Relaxed structures from a DFT study of these cases:
- bis(ethylcyclopentadienyl)ruthenium adsorbed on a full inhibitor layer of N,N-dimethylaniline (bound by PhNMe2 → C8H10N* + ½ H2; 2.2 per nm²) on bare TiN(100)
- the reaction Ru(EtCp)2 → C14H17Ru* + H* (by C-H scission, on the surface's metal atoms; Ru(EtCp)2 = bis(ethylcyclopentadienyl)ruthenium) at a full inhibitor layer of N,N-dimethylaniline (bound by PhNMe2 → C8H10N* + ½ H2; 2.2 per nm²) on bare TiN(100)
- the reaction [C8H10N]* + Ru(EtCp)2 → EtCp* + [C8H10N]Ru(EtCp)* (Ru(EtCp)2 = bis(ethylcyclopentadienyl)ruthenium) at a full inhibitor layer of N,N-dimethylaniline (bound by PhNMe2 → C8H10N* + ½ H2; 2.2 per nm²) on bare TiN(100)
- bis(ethylcyclopentadienyl)ruthenium adsorbed on a full inhibitor layer of N,N-dimethylaniline (bound by PhNMe2 → C8H10N* + ½ H2; 2.2 per nm²), less one molecule per cell, on bare TiN(100)
- the reaction Ru(EtCp)2 → C14H17Ru* + H* (by C-H scission, on the surface's metal atoms; Ru(EtCp)2 = bis(ethylcyclopentadienyl)ruthenium) at a full inhibitor layer of N,N-dimethylaniline (bound by PhNMe2 → C8H10N* + ½ H2; 2.2 per nm²), less one molecule per cell, on bare TiN(100)
- the reaction [C8H10N]* + Ru(EtCp)2 → EtCp* + [C8H10N]Ru(EtCp)* (Ru(EtCp)2 = bis(ethylcyclopentadienyl)ruthenium) at a full inhibitor layer of N,N-dimethylaniline (bound by PhNMe2 → C8H10N* + ½ H2; 2.2 per nm²), less one molecule per cell, on bare TiN(100)

They can include metastable forms and reference structures, such as a clean host or a free molecule. Learned potentials proposed many of the starting structures, and made any amorphous part.

A slab (C38H48N83RuTi80), relaxed in r2SCAN+rVV10 with the first 80 atoms held:
250
Lattice="13.3585 0 0 0 13.3585 0 0 0 27.5" pbc="T T F"
N 0 0 6
N 6.679 0 6
Ti 4.676 0.668 6
Ti 11.355 0.668 6
N 2.672 1.336 6
N 9.351 1.336 6
Ti 0.668 2.004 6
Ti 7.347 2.004 6
N 5.343 2.672 6
N 12.023 2.672 6
Ti 3.34 3.34 6
Ti 10.019 3.34 6
N 1.336 4.008 6
N 8.015 4.008 6
Ti 6.011 4.676 6
Ti 12.691 4.676 6
N 4.008 5.343 6
N 10.687 5.343 6
Ti 2.004 6.011 6
Ti 8.683 6.011 6
N 0 6.679 6
N 6.679 6.679 6
Ti 4.676 7.347 6
Ti 11.355 7.347 6
N 2.672 8.015 6
N 9.351 8.015 6
Ti 0.668 8.683 6
Ti 7.347 8.683 6
N 5.343 9.351 6
N 12.023 9.351 6
Ti 3.34 10.019 6
Ti 10.019 10.019 6
N 1.336 10.687 6
N 8.015 10.687 6
Ti 6.011 11.355 6
Ti 12.691 11.355 6
N 4.008 12.023 6
N 10.687 12.023 6
Ti 2.004 12.691 6
Ti 8.683 12.691 6
Ti 0 0 8.112
Ti 6.679 0 8.112
N 4.676 0.668 8.112
N 11.355 0.668 8.112
Ti 2.672 1.336 8.112
Ti 9.351 1.336 8.112
N 0.668 2.004 8.112
N 7.347 2.004 8.112
Ti 5.343 2.672 8.112
Ti 12.023 2.672 8.112
N 3.34 3.34 8.112
N 10.019 3.34 8.112
Ti 1.336 4.008 8.112
Ti 8.015 4.008 8.112
N 6.011 4.676 8.112
N 12.691 4.676 8.112
Ti 4.008 5.343 8.112
Ti 10.687 5.343 8.112
N 2.004 6.011 8.112
N 8.683 6.011 8.112
Ti 0 6.679 8.112
Ti 6.679 6.679 8.112
N 4.676 7.347 8.112
N 11.355 7.347 8.112
Ti 2.672 8.015 8.112
Ti 9.351 8.015 8.112
N 0.668 8.683 8.112
N 7.347 8.683 8.112
Ti 5.343 9.351 8.112
Ti 12.023 9.351 8.112
N 3.34 10.019 8.112
N 10.019 10.019 8.112
Ti 1.336 10.687 8.112
Ti 8.015 10.687 8.112
N 6.011 11.355 8.112
N 12.691 11.355 8.112
Ti 4.008 12.023 8.112
Ti 10.687 12.023 8.112
N 2.004 12.691 8.112
N 8.683 12.691 8.112
N 0 0.003 10.246
N 6.679 0.003 10.237
Ti 4.698 0.656 10.224
Ti 11.38 0.657 10.229
N 2.678 1.337 10.237
N 9.358 1.332 10.246
Ti 0.665 1.993 10.239
Ti 7.345 1.986 10.226
N 5.34 2.67 10.236
N 12.024 2.67 10.242
Ti 10.015 3.346 10.223
Ti 3.331 3.375 10.224
N 8.008 4.003 10.247
Ti 5.995 4.677 10.23
Ti 12.711 4.668 10.234
N 4.008 5.342 10.239
N 10.691 5.341 10.237
Ti 2.022 5.992 10.233
Ti 8.68 6.007 10.222
N 0.005 6.681 10.244
N 6.678 6.683 10.237
Ti 4.662 7.315 10.218
Ti 11.347 7.343 10.219
N 2.671 8.014 10.242
N 9.349 8.019 10.237
Ti 0.674 8.698 10.231
Ti 7.352 8.702 10.231
N 5.338 9.351 10.242
N 12.02 9.356 10.244
Ti 3.326 10.029 10.234
Ti 10.003 10.032 10.236
Ti 6.041 11.375 10.227
Ti 12.719 11.37 10.231
N 4.006 12.024 10.238
N 10.685 12.026 10.245
Ti 1.966 12.685 10.228
Ti 8.649 12.688 10.237
N 1.336 4.001 10.258
N 1.339 10.686 10.252
N 8.017 10.69 10.257
Ti 2.667 1.339 12.22
Ti 9.344 1.348 12.237
Ti 5.352 2.666 12.222
Ti 12.026 2.671 12.231
Ti 10.68 5.341 12.233
Ti 6.672 6.674 12.223
Ti 13.351 6.678 12.228
Ti 2.67 8.01 12.234
Ti 9.352 8.02 12.226
Ti 5.342 9.344 12.219
Ti 12.023 9.346 12.228
Ti 4.016 12.026 12.227
Ti 10.693 12.024 12.236
N 4.663 0.673 12.345
N 3.354 3.323 12.323
Ti 8.021 4.011 12.268
N 4.678 7.354 12.35
Ti 1.335 10.703 12.348
N 5.995 11.337 12.338
N 12.679 11.333 12.333
N 2.018 12.701 12.327
N 11.348 0.674 12.351
N 0.668 2.004 12.379
N 7.347 2.007 12.36
N 10.025 3.342 12.363
Ti 1.369 4.021 12.35
N 6.018 4.675 12.369
N 12.688 4.681 12.383
Ti 4.005 5.321 12.435
N 1.988 6.022 12.35
N 8.684 6.021 12.359
N 11.352 7.349 12.387
N 0.662 8.678 12.384
N 7.338 8.677 12.37
N 3.347 10.014 12.379
N 10.022 10.018 12.387
Ti 7.992 10.718 12.357
N 8.7 12.701 12.358
Ti 0.019 13.34 12.444
Ti 6.692 13.353 12.426
C 3.771 5.385 14.62
C 13.221 12.949 14.626
C 6.562 13.148 14.602
H 5.459 1.635 14.73
H 1.614 1.802 14.708
H 3.291 2.469 14.7
H 3.542 11.202 14.703
H 2.636 12.752 14.737
H 11.872 1.248 14.831
H 13.106 3.325 14.784
N 1.753 3.912 14.778
H 11.452 5.956 14.821
H 5.534 6.609 14.802
H 7.934 8.89 14.772
H 2.37 9.146 14.812
N 1.432 11.013 14.753
N 7.838 10.989 14.816
H 9.885 10.455 14.885
H 9.555 12.208 14.919
H 6.723 3.612 14.97
C 2.285 2.568 15.11
C 7.777 3.776 15.141
H 9.699 7.652 15.085
H 6.335 9.546 15.143
C 2.678 11.734 15.119
H 7.912 6.013 15.169
H 0.628 9.099 15.155
C 12.275 0.363 15.321
C 5.823 0.771 15.287
C 0.399 3.994 15.348
H 0.028 5.011 15.255
C 8.404 5.059 15.279
C 4.671 6.199 15.329
C 1.548 9.657 15.32
C 7.406 9.669 15.318
C 9.225 11.231 15.277
C 0.313 11.803 15.316
H 8.598 1.704 15.381
C 8.773 2.773 15.388
C 2.684 4.903 15.37
C 6.989 12.069 15.387
C 9.79 4.861 15.588
C 10.006 3.444 15.659
C 10.831 5.928 15.732
H 10.949 2.967 15.883
C 10.267 7.321 15.96
H 11.063 8.05 16.122
H 2.342 2.438 16.198
H 2.793 11.77 16.209
H 0.359 3.679 16.398
H 7.607 9.538 16.387
H 1.79 9.671 16.389
H 9.282 11.236 16.372
H 11.514 5.658 16.543
C 11.768 0.04 16.577
C 5.504 0.711 16.636
C 13.148 11.438 16.557
C 2.499 5.26 16.709
C 4.516 6.554 16.664
H 9.592 7.339 16.819
C 6.687 11.991 16.751
H 11.025 0.677 17.052
H 4.924 1.503 17.099
H 0.123 10.542 17.064
Ru 8.547 4.004 17.169
H 5.247 7.191 17.154
C 12.191 12.229 17.187
H 1.653 4.888 17.275
C 3.405 6.092 17.356
H 7.037 11.159 17.351
C 5.938 12.978 17.376
H 11.736 3.928 18.127
H 11.796 11.93 18.152
H 5.964 4.531 18.402
H 3.244 6.362 18.393
H 5.704 12.891 18.432
H 7.01 2.053 18.677
C 6.985 4.294 18.664
C 7.537 2.985 18.811
H 7.94 6.313 18.844
C 8.034 5.237 18.886
H 10.662 6.082 18.968
C 8.924 3.125 19.123
C 11.761 4.235 19.175
C 9.245 4.522 19.168
H 9.616 2.311 19.281
H 12.703 4.752 19.365
C 10.571 5.131 19.501
H 11.756 3.328 19.783
H 10.59 5.38 20.57

A slab (C38H48N83RuTi80), relaxed in r2SCAN+rVV10 with the first 80 atoms held:
250
Lattice="13.3585 0 0 0 13.3585 0 0 0 27.5" pbc="T T F"
N 0 0 6
N 6.679 0 6
Ti 4.676 0.668 6
Ti 11.355 0.668 6
N 2.672 1.336 6
N 9.351 1.336 6
Ti 0.668 2.004 6
Ti 7.347 2.004 6
N 5.343 2.672 6
N 12.023 2.672 6
Ti 3.34 3.34 6
Ti 10.019 3.34 6
N 1.336 4.008 6
N 8.015 4.008 6
Ti 6.011 4.676 6
Ti 12.691 4.676 6
N 4.008 5.343 6
N 10.687 5.343 6
Ti 2.004 6.011 6
Ti 8.683 6.011 6
N 0 6.679 6
N 6.679 6.679 6
Ti 4.676 7.347 6
Ti 11.355 7.347 6
N 2.672 8.015 6
N 9.351 8.015 6
Ti 0.668 8.683 6
Ti 7.347 8.683 6
N 5.343 9.351 6
N 12.023 9.351 6
Ti 3.34 10.019 6
Ti 10.019 10.019 6
N 1.336 10.687 6
N 8.015 10.687 6
Ti 6.011 11.355 6
Ti 12.691 11.355 6
N 4.008 12.023 6
N 10.687 12.023 6
Ti 2.004 12.691 6
Ti 8.683 12.691 6
Ti 0 0 8.112
Ti 6.679 0 8.112
N 4.676 0.668 8.112
N 11.355 0.668 8.112
Ti 2.672 1.336 8.112
Ti 9.351 1.336 8.112
N 0.668 2.004 8.112
N 7.347 2.004 8.112
Ti 5.343 2.672 8.112
Ti 12.023 2.672 8.112
N 3.34 3.34 8.112
N 10.019 3.34 8.112
Ti 1.336 4.008 8.112
Ti 8.015 4.008 8.112
N 6.011 4.676 8.112
N 12.691 4.676 8.112
Ti 4.008 5.343 8.112
Ti 10.687 5.343 8.112
N 2.004 6.011 8.112
N 8.683 6.011 8.112
Ti 0 6.679 8.112
Ti 6.679 6.679 8.112
N 4.676 7.347 8.112
N 11.355 7.347 8.112
Ti 2.672 8.015 8.112
Ti 9.351 8.015 8.112
N 0.668 8.683 8.112
N 7.347 8.683 8.112
Ti 5.343 9.351 8.112
Ti 12.023 9.351 8.112
N 3.34 10.019 8.112
N 10.019 10.019 8.112
Ti 1.336 10.687 8.112
Ti 8.015 10.687 8.112
N 6.011 11.355 8.112
N 12.691 11.355 8.112
Ti 4.008 12.023 8.112
Ti 10.687 12.023 8.112
N 2.004 12.691 8.112
N 8.683 12.691 8.112
N 0.001 0.002 10.247
N 6.679 0.004 10.239
Ti 4.699 0.657 10.225
Ti 11.384 0.655 10.225
N 2.679 1.337 10.239
N 9.359 1.332 10.24
Ti 0.668 1.992 10.236
Ti 7.343 1.988 10.229
N 5.34 2.672 10.24
N 12.024 2.67 10.239
Ti 10.014 3.348 10.221
Ti 3.333 3.377 10.228
N 8.008 4.003 10.245
Ti 5.996 4.678 10.235
Ti 12.711 4.668 10.232
N 4.008 5.343 10.248
N 10.691 5.341 10.238
Ti 2.021 5.993 10.229
Ti 8.678 6.006 10.221
N 0.003 6.682 10.243
N 6.677 6.683 10.241
Ti 4.663 7.314 10.221
Ti 11.345 7.342 10.22
N 2.671 8.015 10.241
N 9.348 8.018 10.24
Ti 0.674 8.698 10.231
Ti 7.352 8.7 10.232
N 5.338 9.352 10.244
N 12.019 9.355 10.245
Ti 3.326 10.03 10.235
Ti 10.003 10.03 10.236
Ti 6.04 11.377 10.228
Ti 12.72 11.368 10.23
N 4.006 12.025 10.239
N 10.686 12.024 10.241
Ti 1.967 12.686 10.231
Ti 8.649 12.686 10.23
N 1.336 4.001 10.251
N 1.339 10.686 10.252
N 8.016 10.688 10.253
Ti 2.667 1.34 12.221
Ti 9.351 1.343 12.221
Ti 5.352 2.668 12.228
Ti 12.03 2.67 12.226
Ti 10.679 5.34 12.235
Ti 6.678 6.672 12.233
Ti 13.348 6.68 12.228
Ti 2.669 8.012 12.236
Ti 9.347 8.016 12.23
Ti 5.341 9.346 12.221
Ti 12.021 9.344 12.23
Ti 4.02 12.027 12.23
Ti 10.694 12.023 12.232
N 4.666 0.675 12.348
N 11.348 0.672 12.35
N 3.353 3.329 12.33
Ti 1.358 4.021 12.342
Ti 8.023 4.015 12.27
N 1.98 6.024 12.324
N 4.679 7.355 12.344
Ti 7.996 10.714 12.348
N 5.998 11.34 12.337
N 12.679 11.332 12.33
N 2.018 12.702 12.33
N 8.702 12.702 12.336
Ti 6.705 0.002 12.434
N 0.671 2.003 12.379
N 7.352 2.007 12.373
N 10.03 3.333 12.356
N 6.012 4.674 12.379
N 12.687 4.68 12.382
Ti 4 5.328 12.449
N 8.685 6.015 12.358
N 11.35 7.347 12.393
N 0.661 8.677 12.382
N 7.337 8.677 12.377
N 3.348 10.015 12.379
N 10.021 10.016 12.389
Ti 1.334 10.704 12.35
Ti 0.016 13.341 12.448
C 3.569 5.561 14.629
C 13.189 12.94 14.629
C 6.571 13.104 14.613
H 1.92 1.858 14.715
H 3.446 2.818 14.749
N 1.669 3.956 14.731
N 1.41 11.009 14.746
H 3.521 11.205 14.715
H 2.608 12.751 14.747
H 11.809 1.218 14.848
H 5.499 1.601 14.823
H 13.226 2.92 14.794
H 8.53 9.019 14.785
H 2.348 9.139 14.802
H 10.038 10.924 14.799
N 7.92 11.014 14.769
H 9.34 12.573 14.821
H 7.973 2.762 14.861
H 5.189 6.958 14.868
C 2.428 2.742 15.12
C 8.325 3.759 15.091
H 13.072 4.669 15.083
H 11.465 6.553 15.083
H 6.815 9.253 15.147
C 2.651 11.732 15.123
H 6.426 4.955 15.19
H 0.609 9.091 15.16
C 9.236 11.555 15.192
C 12.233 0.337 15.329
C 5.769 0.663 15.31
H 10.542 3.484 15.313
C 0.315 3.786 15.283
C 7.501 4.919 15.294
C 2.398 5.115 15.281
C 4.28 6.56 15.317
C 1.53 9.652 15.311
C 7.817 9.652 15.314
C 0.288 11.792 15.311
C 6.903 11.937 15.324
C 9.682 4.137 15.372
C 9.712 5.527 15.726
C 8.356 5.999 15.682
H 8.029 7 15.918
C 10.952 6.316 16.028
H 2.448 2.648 16.213
H 10.177 8.341 16.179
H 2.755 11.762 16.213
H 9.306 11.575 16.286
H 0.331 3.574 16.359
H 8.059 9.608 16.383
H 1.785 9.668 16.377
C 1.945 5.695 16.467
C 3.871 7.12 16.526
C 11.734 0.004 16.585
C 5.26 0.439 16.585
H 11.638 5.678 16.593
C 13.128 11.414 16.551
C 6.38 11.675 16.592
C 10.713 7.612 16.79
H 1.025 5.369 16.936
H 4.466 7.894 17.001
H 0.109 10.516 17.05
H 10.987 0.633 17.06
H 4.632 1.182 17.066
C 2.677 6.703 17.09
H 11.661 8.069 17.081
H 6.616 10.761 17.122
Ru 8.487 4.411 17.162
C 12.168 12.194 17.189
C 5.546 12.597 17.218
H 11.688 3.577 17.691
H 10.124 7.431 17.692
H 2.312 7.141 18.012
H 6.823 2.277 18.22
H 11.775 11.883 18.151
H 5.141 12.376 18.199
H 9.478 2.043 18.538
C 7.489 3.062 18.548
C 8.903 2.94 18.709
C 11.859 3.605 18.769
H 6.129 4.822 18.816
C 7.125 4.406 18.862
H 12.883 3.938 18.951
H 11.775 2.582 19.141
C 9.428 4.209 19.12
C 8.318 5.111 19.211
H 11.052 5.569 19.162
C 10.854 4.531 19.445
H 8.379 6.151 19.496
H 10.991 4.483 20.533

A slab (C38H48N83RuTi80), relaxed in r2SCAN+rVV10 with the first 80 atoms held:
250
Lattice="13.3585 0 0 0 13.3585 0 0 0 27.5" pbc="T T F"
N 0 0 6
N 6.679 0 6
Ti 4.676 0.668 6
Ti 11.355 0.668 6
N 2.672 1.336 6
N 9.351 1.336 6
Ti 0.668 2.004 6
Ti 7.347 2.004 6
N 5.343 2.672 6
N 12.023 2.672 6
Ti 3.34 3.34 6
Ti 10.019 3.34 6
N 1.336 4.008 6
N 8.015 4.008 6
Ti 6.011 4.676 6
Ti 12.691 4.676 6
N 4.008 5.343 6
N 10.687 5.343 6
Ti 2.004 6.011 6
Ti 8.683 6.011 6
N 0 6.679 6
N 6.679 6.679 6
Ti 4.676 7.347 6
Ti 11.355 7.347 6
N 2.672 8.015 6
N 9.351 8.015 6
Ti 0.668 8.683 6
Ti 7.347 8.683 6
N 5.343 9.351 6
N 12.023 9.351 6
Ti 3.34 10.019 6
Ti 10.019 10.019 6
N 1.336 10.687 6
N 8.015 10.687 6
Ti 6.011 11.355 6
Ti 12.691 11.355 6
N 4.008 12.023 6
N 10.687 12.023 6
Ti 2.004 12.691 6
Ti 8.683 12.691 6
Ti 0 0 8.112
Ti 6.679 0 8.112
N 4.676 0.668 8.112
N 11.355 0.668 8.112
Ti 2.672 1.336 8.112
Ti 9.351 1.336 8.112
N 0.668 2.004 8.112
N 7.347 2.004 8.112
Ti 5.343 2.672 8.112
Ti 12.023 2.672 8.112
N 3.34 3.34 8.112
N 10.019 3.34 8.112
Ti 1.336 4.008 8.112
Ti 8.015 4.008 8.112
N 6.011 4.676 8.112
N 12.691 4.676 8.112
Ti 4.008 5.343 8.112
Ti 10.687 5.343 8.112
N 2.004 6.011 8.112
N 8.683 6.011 8.112
Ti 0 6.679 8.112
Ti 6.679 6.679 8.112
N 4.676 7.347 8.112
N 11.355 7.347 8.112
Ti 2.672 8.015 8.112
Ti 9.351 8.015 8.112
N 0.668 8.683 8.112
N 7.347 8.683 8.112
Ti 5.343 9.351 8.112
Ti 12.023 9.351 8.112
N 3.34 10.019 8.112
N 10.019 10.019 8.112
Ti 1.336 10.687 8.112
Ti 8.015 10.687 8.112
N 6.011 11.355 8.112
N 12.691 11.355 8.112
Ti 4.008 12.023 8.112
Ti 10.687 12.023 8.112
N 2.004 12.691 8.112
N 8.683 12.691 8.112
N 0.001 0.002 10.248
N 6.679 0.003 10.241
Ti 4.698 0.657 10.224
Ti 11.384 0.656 10.227
N 2.678 1.338 10.238
N 9.359 1.332 10.242
Ti 0.665 1.993 10.238
Ti 7.343 1.984 10.224
N 5.339 2.671 10.238
N 12.024 2.67 10.243
Ti 10.017 3.345 10.227
Ti 3.332 3.377 10.227
N 8.008 4.003 10.238
Ti 5.994 4.678 10.231
Ti 12.711 4.667 10.233
N 4.008 5.343 10.245
N 10.691 5.341 10.24
Ti 2.021 5.993 10.229
Ti 8.679 6.008 10.227
N 0.004 6.682 10.243
N 6.678 6.683 10.242
Ti 4.663 7.315 10.218
Ti 11.345 7.344 10.218
N 2.671 8.015 10.241
N 9.348 8.018 10.239
Ti 0.674 8.699 10.232
Ti 7.353 8.701 10.23
N 5.339 9.352 10.243
N 12.02 9.356 10.244
Ti 3.326 10.03 10.234
Ti 10.004 10.029 10.236
Ti 6.041 11.377 10.226
Ti 12.72 11.369 10.231
N 4.006 12.025 10.238
N 10.687 12.024 10.242
Ti 1.966 12.686 10.23
Ti 8.649 12.687 10.231
N 1.335 4.001 10.253
N 1.339 10.686 10.252
N 8.017 10.689 10.252
Ti 2.667 1.34 12.219
Ti 9.349 1.342 12.226
Ti 5.352 2.669 12.225
Ti 12.027 2.669 12.235
Ti 8.022 4.007 12.245
Ti 10.684 5.344 12.231
Ti 6.675 6.673 12.23
Ti 13.35 6.679 12.229
Ti 2.67 8.012 12.236
Ti 9.346 8.018 12.232
Ti 5.342 9.347 12.22
Ti 12.022 9.344 12.229
Ti 4.019 12.026 12.23
Ti 10.696 12.024 12.235
N 4.666 0.675 12.345
N 3.355 3.33 12.326
Ti 1.361 4.02 12.345
N 1.98 6.024 12.323
N 4.68 7.356 12.338
N 5.998 11.336 12.329
N 12.68 11.333 12.33
N 2.018 12.703 12.326
N 8.698 12.704 12.335
N 11.348 0.672 12.352
N 0.671 2.002 12.381
N 7.349 2.005 12.366
N 10.024 3.338 12.39
N 6.017 4.674 12.383
N 12.687 4.681 12.386
Ti 3.999 5.331 12.443
N 8.683 6.014 12.394
N 11.352 7.347 12.383
N 0.661 8.678 12.384
N 7.337 8.678 12.377
N 3.349 10.016 12.376
N 10.022 10.016 12.386
Ti 1.336 10.705 12.351
Ti 8.001 10.714 12.351
Ti 6.697 13.354 12.441
Ti 0.016 13.342 12.456
H 8.153 4.195 14.621
C 3.583 5.571 14.613
C 13.204 12.932 14.633
C 6.518 13.024 14.612
H 1.966 1.844 14.699
H 3.488 2.812 14.741
N 1.705 3.941 14.732
N 1.44 11.014 14.732
N 7.989 11.017 14.748
H 3.55 11.245 14.701
H 2.609 12.776 14.732
H 5.289 1.414 14.822
H 7.774 2.47 14.845
H 13.267 2.896 14.802
H 5.208 6.964 14.837
H 8.704 9.055 14.763
H 2.422 9.167 14.792
H 10.111 11.05 14.754
H 9.318 12.658 14.792
H 11.829 1.215 14.88
H 5.729 3.913 15.036
H 10.356 7.186 14.967
C 2.471 2.729 15.109
H 13.111 4.643 15.104
H 0.681 9.082 15.14
C 2.669 11.758 15.106
H 12.768 7.243 15.2
H 6.987 9.206 15.169
C 9.276 11.634 15.156
C 12.253 0.326 15.344
C 5.646 0.512 15.314
C 0.357 3.76 15.291
H 10.736 3.923 15.309
C 2.438 5.099 15.287
C 4.306 6.562 15.298
C 1.589 9.66 15.298
C 7.971 9.654 15.303
C 0.309 11.779 15.303
C 6.931 11.879 15.318
C 7.821 3.439 15.357
H 10.738 8.678 15.815
C 6.437 3.816 15.862
C 10.745 7.583 15.914
H 7.867 6.9 15.951
C 12.176 7.107 16.111
H 2.491 2.625 16.202
H 9.359 11.649 16.248
H 2.773 11.789 16.196
C 10.266 3.668 16.25
C 8.868 3.398 16.422
H 0.385 3.539 16.364
H 6.46 4.776 16.379
H 12.181 6.05 16.376
H 8.246 9.628 16.362
H 1.835 9.68 16.365
C 2.022 5.64 16.504
C 3.926 7.096 16.526
C 13.15 11.386 16.539
C 5.177 0.258 16.599
H 6.056 3.063 16.553
C 6.447 11.584 16.594
C 11.762 13.341 16.602
C 8.421 6.887 16.88
H 12.683 7.654 16.909
H 1.126 5.288 16.999
C 9.821 7.171 17.015
H 4.526 7.87 16.998
H 0.13 10.481 17.026
H 11.027 0.613 17.091
H 4.5 0.953 17.086
C 2.757 6.649 17.121
H 6.758 10.692 17.121
C 12.195 12.164 17.189
C 5.565 12.448 17.235
C 10.912 3.524 17.517
Ru 9.416 5.117 17.634
H 11.965 3.645 17.718
C 8.666 3.07 17.801
H 2.417 7.062 18.064
C 7.892 6.583 18.171
H 11.807 11.845 18.15
H 5.198 12.204 18.225
H 7.723 2.804 18.251
H 6.866 6.331 18.393
C 10.146 7.035 18.403
C 9.92 3.153 18.474
H 11.12 7.191 18.841
C 8.962 6.669 19.113
H 10.093 2.954 19.52
H 8.886 6.502 20.175
